Relaxed structures from a DFT study of a stack of amorphous Al2O3 on amorphous InGaZnO4

They can include metastable forms and reference structures, such as a clean host or a free molecule. Learned potentials proposed many of the starting structures, and made any amorphous part.

A periodic cell (Al52Ga20In20O158Zn20), relaxed in r2SCAN:
270
Lattice="11 0 0 0 11 0 0 0 25.6374" pbc="T T T"
O 7.581 9.48 0.222
O 0.285 9.916 0.243
Ga 8.302 3.754 0.317
In 2.575 3.947 0.495
Zn 6.944 0.25 0.677
Zn 3.556 0.538 0.68
O 5.713 7.186 0.664
Ga 5.696 5.299 1.082
O 8.97 5.33 1.1
In 3.582 7.511 1.08
O 1.394 7.717 1.133
In 9.417 9.087 1.057
O 5.851 3.224 1.177
In 10.952 6.142 1.173
O 3.841 5.385 1.312
O 3.084 2.201 1.64
O 9.085 2.663 1.612
Zn 10.989 2.889 1.644
O 3.35 9.805 1.588
O 0.409 0.967 1.744
Zn 1.473 9.639 1.846
O 0.932 4.468 2.183
O 5.825 0.281 2.344
O 9.647 7.539 2.54
O 8.803 10.593 2.471
Ga 5.807 2.111 2.577
O 6.395 5.548 2.871
Zn 8.448 5.809 2.962
Ga 10.376 0.297 3.097
O 4.299 7.692 3.091
Ga 2.844 2.02 3.437
Zn 8.858 2.871 3.516
O 0.407 9.722 3.501
In 4.281 9.873 3.484
O 1.056 6.713 3.708
O 7.168 2.076 3.825
O 4.598 2.674 3.892
Zn 4.991 4.685 3.983
Ga 1.339 4.868 3.975
Ga 10.738 7.976 3.978
O 2.906 0.349 4.141
In 7.387 10.913 4.138
O 9.351 4.548 4.264
Zn 2.877 7.114 4.279
In 6.034 7.314 4.3
O 1.633 2.999 4.365
O 10.107 1.461 4.495
O 6.035 9.379 4.453
O 3.206 5.181 4.566
O 7.928 6.89 5.013
Zn 1.61 10.186 5.04
O 2.965 8.829 5.133
Ga 5.707 2.411 5.512
O 6.171 4.217 5.537
O 8.77 10.06 5.494
Zn 0.117 2.95 5.664
O 10.653 8.116 5.778
O 6.576 0.879 5.943
O 0.845 4.903 5.897
In 8.275 4.981 5.973
O 5.052 6.817 6.128
In 2.786 4.039 6.383
In 9.768 0.544 6.506
O 4.13 2.319 6.589
In 8.667 8.234 6.609
Zn 0.283 6.526 6.744
O 0.827 10.743 6.73
In 3.874 8.286 6.945
O 9.707 2.631 7.028
Zn 2.724 0.924 7.11
O 1.482 2.521 7.178
O 4.132 10.39 7.317
Zn 5.64 5.386 7.377
O 9.401 6.291 7.396
O 1.738 7.673 7.612
In 6.341 10.816 7.676
O 7.418 4.431 7.804
O 7.024 8.804 7.8
Ga 0.803 9.284 7.894
O 3.986 4.504 8.031
O 8.422 0.41 8.157
In 8.072 2.552 8.52
O 6.06 1.876 8.644
Ga 4.394 2.71 8.557
O 10.103 9.033 8.609
In 0.235 3.045 8.802
Zn 8.529 5.511 9.036
O 3.312 1.164 9.119
O 4.183 8.317 9.056
Ga 3.86 10.212 9.227
O 5.917 6.106 9.267
O 1.938 9.755 9.347
O 10.934 1.102 9.516
O 9.432 3.806 9.65
Zn 2.241 7.59 9.581
In 6.296 8.14 9.66
O 5.683 10.387 9.815
O 1.686 3.89 10.008
In 9.339 10.934 10.014
Zn 1.629 0.512 10.111
Ga 9.978 7.896 10.127
O 8.308 7.065 10.227
Ga 4.684 5.278 10.336
O 4.53 3.412 10.381
O 0.476 6.911 10.372
Zn 6.092 1.268 10.554
O 8.045 1.516 10.588
O 3.192 6.399 10.763
Ga 2.874 2.997 11.192
O 9.754 9.362 11.295
In 1.198 5.316 11.598
O 2.171 1.389 11.694
In 9.185 2.848 11.728
O 3.387 9.359 11.81
O 5.432 5.922 12.012
Zn 7.524 6.279 11.97
Ga 4.222 7.504 11.965
O 5.898 8.477 11.954
O 5.207 1.218 12.236
O 10.957 3.665 12.261
O 8.117 4.535 12.392
Zn 5.007 10.321 12.377
O 2.835 4.226 12.534
O 10.11 1.05 12.74
Ga 0.93 1.26 13.031
Ga 9.8 8.939 13.099
O 8.306 7.748 13.212
Ga 2.294 9.12 13.31
Zn 4.351 4.89 13.427
O 0.55 8.277 13.405
O 3.261 7.359 13.5
O 0.589 5.61 13.637
Ga 5.927 2.032 13.681
O 7.783 2.178 13.75
Ga 6.694 8.436 13.763
O 1.532 10.749 13.901
O 5.872 3.837 14.014
Al 0.066 3.99 14.053
Al 7.75 4.058 14.05
O 6.255 10.191 14.056
O 0.986 2.502 14.336
Al 0.656 6.986 14.638
O 9.493 9.936 14.592
In 9.312 1.069 14.774
O 9.438 3.796 14.835
O 7.473 5.581 15.03
O 3.127 9.241 15.097
O 5.744 7.61 15.217
O 4.133 5.701 15.337
Al 3.654 7.514 15.318
O 5.321 1.449 15.371
O 10.216 7.241 15.604
Al 1.955 10.443 15.64
O 1.983 6.783 15.738
Al 6.189 10.929 15.662
O 3.079 3.406 15.829
Al 5.834 5.692 15.82
Al 8.653 6.492 16.04
Al 1.415 2.522 16.08
O 0.672 4.268 16.079
Al 2.458 5.055 16.079
Al 9.839 8.979 16.06
O 7.831 0.311 16.214
O 2.256 1 16.309
Al 4.603 2.762 16.408
O 8.195 8.246 16.356
O 0.479 9.67 16.369
O 10.538 1.872 16.472
Al 9.826 3.575 16.66
O 5.752 4.104 16.771
O 5.538 9.753 16.791
Al 6.521 8.221 16.929
O 8.079 2.807 17.235
O 8.934 5.146 17.187
O 3.968 7.668 17.29
O 6.654 6.393 17.363
Al 7.287 4.322 17.619
O 2.739 10.167 17.705
Al 7.903 1.151 17.769
Al 4.199 9.313 17.848
O 4.303 1.94 17.928
O 2.527 5.216 17.853
Al 2.642 1.058 18.146
O 1.545 2.585 18.061
Al 0.994 9.589 18.082
Al 2.741 6.88 18.333
O 10.322 3.517 18.495
O 6.49 0.536 18.645
Al 10.888 1.793 18.636
Al 1.159 4.31 18.636
O 1.38 7.952 18.563
O 10.192 9.099 18.558
O 6.751 8.505 18.711
O 0.874 0.211 18.832
O 9.325 0.815 18.756
O 0.123 5.753 18.889
Al 7.209 6.79 19.143
Al 9.463 5.05 19.212
O 7.474 4.742 19.329
O 8.947 6.837 19.33
Al 10.7 7.443 19.274
Al 5.125 1.519 19.471
O 4.558 9.349 19.635
Al 9.482 10.304 19.657
Al 6.387 9.973 19.79
O 3.342 0.897 19.891
O 3.464 6.745 19.947
O 1.88 4.25 20.345
O 5.956 6.392 20.347
O 0.448 1.923 20.448
O 5.996 2.806 20.456
O 7.996 10.178 20.515
Al 0.976 0.207 20.719
Al 4.849 7.767 20.743
Al 6.161 4.628 20.785
O 5.572 0.356 20.88
O 9.777 4.712 20.944
O 2.071 9.765 20.853
Al 3.762 10.479 20.948
O 0.112 7.483 21.004
Al 2.954 5.479 21.058
O 10.447 10.375 21.088
Al 1.301 3.005 21.477
O 6.205 8.779 21.464
O 4.384 4.578 21.635
Al 6.602 1.661 21.821
Al 0.062 5.788 21.813
Al 1.669 8.178 21.775
O 3.619 8.245 22.011
Al 7.594 9.617 22.141
O 1.831 6.284 22.159
O 8.271 2.342 22.254
O 7.194 4.859 22.302
Al 8.878 4.196 22.391
O 1.004 0.478 22.537
O 2.698 2.462 22.5
O 0.441 3.98 22.642
O 3.872 10.936 22.762
Al 4.148 3.376 22.917
Al 10.613 10.247 22.875
O 6.989 0.103 23.012
O 9.064 9.081 22.996
O 5.616 2.405 23.129
O 9.792 5.944 23.093
Al 2.474 0.86 23.31
O 0.771 8.863 23.279
O 5.031 6.436 23.612
Al 4.15 7.906 23.638
Al 6.586 5.758 23.713
Al 5.352 10.828 23.746
Al 9.284 7.465 23.768
Al 8.71 1.726 23.876
O 10.004 0.534 24.193
O 9.317 3.545 24.209
O 7.586 7.164 24.198
Al 0.103 3.941 24.336
O 5.365 9.122 24.256
O 4.063 3.48 24.686
O 2.834 8.046 24.768
O 2.153 0.539 24.971
Al 5.718 2.648 25.023
Al 1.05 8.396 25.016
O 6.699 4.605 25.1
O 5.2 0.813 25.23
O 7.507 1.953 25.184
O 0.997 5.155 25.219
O 10.271 7.666 25.234
Al 6.564 8.221 25.206
O 0.589 2.581 25.349
Al 0.448 0.747 25.509

A periodic cell (Al52Ga20In20O158Zn20), relaxed in HSE06:
270
Lattice="11 0 0 0 11 0 0 0 25.6374" pbc="T T T"
O 7.578 9.463 0.216
O 0.263 9.904 0.228
Ga 8.304 3.752 0.302
In 2.586 3.95 0.486
Zn 6.91 0.225 0.649
O 5.699 7.194 0.639
Zn 3.542 0.545 0.665
In 9.406 9.069 1.046
Ga 5.687 5.309 1.066
O 8.982 5.325 1.077
In 10.955 6.13 1.147
In 3.578 7.518 1.059
O 1.39 7.707 1.109
O 5.839 3.221 1.169
O 3.836 5.398 1.279
O 3.057 2.209 1.633
O 9.081 2.682 1.611
Zn 10.991 2.881 1.615
O 3.339 9.806 1.577
O 0.388 0.951 1.722
Zn 1.461 9.639 1.819
O 0.92 4.469 2.182
O 5.81 0.283 2.317
O 9.658 7.528 2.517
O 8.808 10.556 2.483
Ga 5.816 2.103 2.564
O 6.379 5.565 2.855
Zn 8.442 5.795 2.932
Ga 10.373 0.283 3.085
O 4.294 7.699 3.068
Ga 2.85 2.017 3.432
Zn 8.856 2.853 3.52
O 0.414 9.716 3.487
In 4.274 9.875 3.457
O 1.071 6.71 3.702
O 7.168 2.043 3.813
O 4.606 2.659 3.877
Ga 10.751 7.967 3.947
Zn 5.002 4.669 3.98
Ga 1.357 4.866 3.964
O 2.907 0.341 4.119
In 7.385 10.902 4.131
O 9.3 4.546 4.263
Zn 2.888 7.11 4.265
In 6.014 7.326 4.285
O 1.647 3 4.365
O 6.03 9.383 4.4
O 10.119 1.448 4.484
O 3.216 5.174 4.562
O 7.891 6.901 5.008
Zn 1.614 10.174 5.031
O 2.974 8.824 5.126
Ga 5.701 2.398 5.506
O 6.172 4.199 5.527
O 8.748 10.07 5.507
Zn 0.131 2.956 5.675
O 10.624 8.108 5.739
O 6.569 0.869 5.938
O 0.859 4.909 5.882
In 8.242 5.006 5.955
O 5.054 6.837 6.121
In 2.789 4.033 6.372
In 9.772 0.537 6.491
O 4.136 2.32 6.585
In 8.652 8.228 6.57
Zn 0.279 6.54 6.719
O 0.824 10.735 6.724
In 3.869 8.296 6.933
O 9.733 2.597 7.037
Zn 2.74 0.939 7.117
O 1.493 2.536 7.19
O 4.153 10.392 7.297
Zn 5.631 5.397 7.386
O 9.391 6.307 7.367
O 1.73 7.696 7.613
In 6.372 10.819 7.672
O 7.432 4.434 7.786
O 7.059 8.814 7.808
Ga 0.821 9.31 7.923
O 3.988 4.494 8.001
O 8.44 0.422 8.153
In 8.09 2.559 8.511
Ga 4.415 2.72 8.559
O 6.084 1.892 8.655
O 10.135 9.062 8.655
In 0.246 3.02 8.816
Zn 8.559 5.513 9.013
O 4.199 8.327 9.027
O 3.337 1.168 9.115
Ga 3.889 10.222 9.19
O 5.915 6.112 9.278
O 1.978 9.771 9.351
O 10.971 1.094 9.553
O 9.441 3.793 9.635
Zn 2.253 7.595 9.58
In 6.296 8.139 9.643
O 5.703 10.382 9.784
O 1.663 3.902 10.02
In 9.371 10.926 9.989
Zn 1.673 0.513 10.147
O 8.327 7.058 10.226
Ga 9.986 7.908 10.153
O 4.512 3.44 10.373
Ga 4.699 5.297 10.373
O 0.485 6.927 10.401
Zn 6.141 1.238 10.556
O 8.093 1.502 10.592
O 3.219 6.432 10.769
Ga 2.864 3.029 11.192
O 9.744 9.375 11.315
In 1.188 5.329 11.612
O 2.18 1.422 11.722
In 9.193 2.844 11.741
O 3.382 9.365 11.863
O 5.442 5.935 12.033
Zn 7.543 6.271 11.975
Ga 4.224 7.522 11.989
O 5.893 8.487 11.957
O 5.259 1.216 12.241
O 10.941 3.698 12.265
O 8.114 4.517 12.402
Zn 4.993 10.332 12.42
O 2.842 4.268 12.517
O 10.133 1.092 12.8
Ga 0.955 1.272 13.074
Ga 9.792 8.937 13.114
O 8.296 7.755 13.216
Ga 2.288 9.114 13.349
Zn 4.354 4.902 13.444
O 0.544 8.28 13.437
O 3.27 7.357 13.525
Ga 5.939 2.037 13.699
O 0.598 5.615 13.656
O 7.789 2.183 13.786
Ga 6.685 8.434 13.768
O 1.541 10.753 13.932
O 5.875 3.839 14.028
Al 0.06 3.999 14.051
Al 7.757 4.057 14.066
O 6.245 10.183 14.081
O 1.021 2.546 14.345
O 9.487 9.935 14.604
Al 0.652 6.982 14.664
In 9.307 1.066 14.795
O 9.448 3.819 14.848
O 7.475 5.576 15.046
O 3.113 9.229 15.124
O 5.749 7.604 15.227
Al 3.65 7.506 15.338
O 5.32 1.449 15.381
O 4.135 5.699 15.359
O 10.204 7.235 15.616
Al 1.952 10.438 15.674
Al 6.186 10.93 15.679
Al 5.837 5.684 15.831
O 1.981 6.774 15.757
O 3.082 3.408 15.855
Al 1.413 2.531 16.096
O 0.676 4.271 16.128
Al 2.459 5.052 16.104
Al 8.641 6.49 16.065
Al 9.835 8.971 16.061
O 7.825 0.316 16.225
O 2.246 1.004 16.324
Al 4.604 2.76 16.424
O 8.194 8.246 16.375
O 0.467 9.664 16.386
O 10.534 1.877 16.458
Al 9.835 3.579 16.667
O 5.756 4.098 16.784
O 5.536 9.75 16.802
Al 6.515 8.215 16.935
O 8.085 2.807 17.246
O 8.935 5.143 17.204
O 3.966 7.665 17.3
O 6.662 6.388 17.366
Al 7.292 4.319 17.625
O 2.728 10.163 17.701
Al 7.904 1.153 17.778
Al 4.192 9.312 17.849
O 4.3 1.932 17.937
O 2.529 5.218 17.873
O 1.54 2.58 18.074
Al 0.984 9.583 18.096
Al 2.636 1.057 18.153
Al 2.737 6.882 18.341
O 10.322 3.514 18.504
Al 1.149 4.311 18.629
O 1.377 7.949 18.575
O 10.194 9.094 18.576
O 6.491 0.536 18.651
Al 10.891 1.794 18.651
O 6.732 8.491 18.717
O 0.87 0.207 18.84
O 9.329 0.814 18.755
O 0.116 5.751 18.896
Al 7.205 6.781 19.148
Al 9.459 5.05 19.213
O 7.465 4.742 19.334
O 8.941 6.833 19.332
Al 10.694 7.439 19.282
Al 5.121 1.509 19.475
O 4.55 9.351 19.632
Al 9.483 10.306 19.658
Al 6.38 9.967 19.791
O 3.342 0.886 19.89
O 3.468 6.743 19.949
O 1.873 4.252 20.343
O 5.954 6.389 20.355
O 0.45 1.918 20.454
O 5.986 2.804 20.457
O 7.994 10.171 20.503
Al 0.969 0.203 20.724
Al 4.85 7.767 20.738
Al 6.155 4.625 20.789
O 5.571 0.355 20.881
O 9.769 4.708 20.943
O 2.06 9.761 20.853
Al 3.752 10.468 20.945
O 0.104 7.476 21.008
Al 2.951 5.478 21.054
O 10.438 10.379 21.09
Al 1.301 3.007 21.472
O 6.201 8.787 21.453
O 4.375 4.573 21.638
Al 6.599 1.665 21.814
Al 0.059 5.78 21.806
Al 1.66 8.173 21.77
O 3.616 8.252 22.001
O 1.828 6.286 22.149
Al 7.591 9.621 22.13
O 8.261 2.347 22.247
O 7.186 4.854 22.305
Al 8.872 4.201 22.39
O 0.995 0.469 22.537
O 2.688 2.457 22.5
O 0.441 3.982 22.633
O 3.862 10.937 22.752
Al 4.144 3.363 22.91
Al 10.604 10.241 22.872
O 6.993 0.107 23.001
O 9.055 9.075 22.985
O 5.607 2.391 23.124
O 9.787 5.938 23.084
Al 2.463 0.854 23.303
O 0.761 8.856 23.272
O 5.037 6.458 23.601
Al 4.149 7.921 23.626
Al 6.58 5.76 23.71
Al 5.349 10.841 23.719
Al 9.283 7.462 23.753
Al 8.697 1.724 23.863
O 9.987 0.528 24.177
O 9.312 3.542 24.197
O 7.586 7.162 24.185
O 5.367 9.136 24.236
Al 0.099 3.923 24.323
O 4.062 3.475 24.676
O 2.832 8.054 24.757
O 2.138 0.529 24.96
Al 5.714 2.645 25.018
Al 1.042 8.393 25.004
O 6.693 4.614 25.102
O 5.192 0.811 25.212
O 7.501 1.958 25.174
O 1 5.12 25.219
O 10.267 7.659 25.22
Al 6.557 8.218 25.18
O 0.567 2.56 25.328
Al 0.43 0.735 25.49
